PdAl2F6 (Fm-3m)

This crystal was derived from PdTl2F6 (Fm-3m; itself a constructed crystal) by replacing Tl by Al.

We optimised the atoms and lattice with plane-wave r2SCAN in our DFT code, keeping the symmetry. We then ran the hybrid HSE06 (VASP) on the result. For comparison we relaxed it with PBEsol (our DFT code) and the machine-learned potential SevenNet-l3i5.

Computing times, on virtual CPUs of a shared AMD EPYC server
Method | k-points | One run
r2SCAN (our DFT code) | 5×5×5 | 18 s on 1 CPU
PBEsol (our DFT code) | 5×5×5 | 12 s on 1 CPU
mBJ (VASP) | 5×5×5 | not given
TASK (VASP) | 5×5×5 | not given
HSE06 (VASP) | 3×3×3 | not given
DD-RSH-CAM (VASP) | 3×3×3 | not given
SevenNet-l3i5 | n/a | under 1 s on 1 CPU
One run is the wall time to compute the 9-atom cell from scratch, at fixed geometry with those k-points, plus any analysis of its bands, orbitals and charges, which differs between methods. One run of DD-RSH-CAM (VASP) leaves out the run for its permittivity.

A machine-learned potential finds that this structure, once disturbed, distorts and gains at least 1210 meV per atom.

The crystal is cubic, Fm-3m (No. 225), with a = 8.358 Å. Its sites are F 24e (0, 0, 0.230); Pd 4a (0, 0, 0); Al 8c (1/4, 1/4, 1/4). Pd has 6 F at 1.92 Å.

Property | Method and value
Band gap (eV) | r2SCAN gives 0.53, HSE06 gives 1.42, PBEsol gives 0.00
Formation energy (eV/atom) | r2SCAN gives −1.323, PBEsol gives −1.228, SevenNet-l3i5 gives −1.379
Volume per atom (Å³) | r2SCAN gives 16.22, PBEsol gives 15.30, SevenNet-l3i5 gives 12.39
Harmonic-mean electron mass (m_e) | r2SCAN gives 1.520
Harmonic-mean hole mass (m_e) | r2SCAN gives 1.75
Highest TO phonon at Γ (cm⁻¹) | PBEsol gives 582, SevenNet-l3i5 gives 537

In r2SCAN the valence edge is mainly Al s and F p; the conduction edge is mainly Pd d and F p. In VASP, PBEsol gives a volume per atom of 13.79 Å³ (while in our DFT code it gives 15.30 Å³). The hybrid DD-RSH-CAM in the program VASP disagrees on the band gap, giving 2.68 eV. mBJ in the program VASP disagrees on the harmonic-mean electron mass, giving 2.626 m_e.

At 0 K, PBEsol finds it unstable, with imaginary vibration at the zone centre (down to 98i cm⁻¹).